Relaxed crystal structures

Sc8Ru7Te2 (Pma2), relaxed in r2SCAN:
{"group": "Pma2", "cell": {"a": 9.036, "b": 4.551, "c": 15.72}, "sites": [["Sc", "2a", 0, 0, -0.0005], ["Sc", "2a", 0, 0, 0.2], ["Sc", "2a", 0, 0, 0.4009], ["Sc", "2a", 0, 0, 0.6037], ["Sc", "2c", 0.25, 0.4588, 0.6001], ["Sc", "2c", 0.25, 0.496, 0.4001], ["Sc", "2c", 0.25, 0.5013, 0], ["Sc", "2c", 0.25, 0.4996, 0.1999], ["Ru", "2b", 0, 0.5, 0.0951], ["Ru", "2b", 0, 0.5, 0.2985], ["Ru", "2b", 0, 0.5, 0.5032], ["Ru", "2b", 0, 0.5, 0.7006], ["Ru", "2c", 0.25, 0.0003, 0.094], ["Ru", "2c", 0.25, 0.9846, 0.5007], ["Ru", "2c", 0.25, 0.9986, 0.3006], ["Te", "2b", 0, 0.5, 0.879], ["Te", "2c", 0.25, 0.9016, 0.7248]]}

Sc9Os6Te2 (P4mm), relaxed in r2SCAN:
{"group": "P4mm", "cell": {"a": 4.513, "c": 17.074}, "sites": [["Os", "1a", 0, 0, 0.0004], ["Os", "1b", 0.5, 0.5, 0.0011], ["Os", "1a", 0, 0, 0.1909], ["Os", "1b", 0.5, 0.5, 0.1938], ["Os", "1a", 0, 0, 0.8078], ["Os", "1b", 0.5, 0.5, 0.8109], ["Sc", "1b", 0.5, 0.5, 0.437], ["Sc", "2c", 0.5, 0, 0.0943], ["Sc", "2c", 0.5, 0, 0.2781], ["Sc", "2c", 0.5, 0, 0.7216], ["Sc", "2c", 0.5, 0, 0.9064], ["Te", "1a", 0, 0, 0.4177], ["Te", "1b", 0.5, 0.5, 0.6018]]}
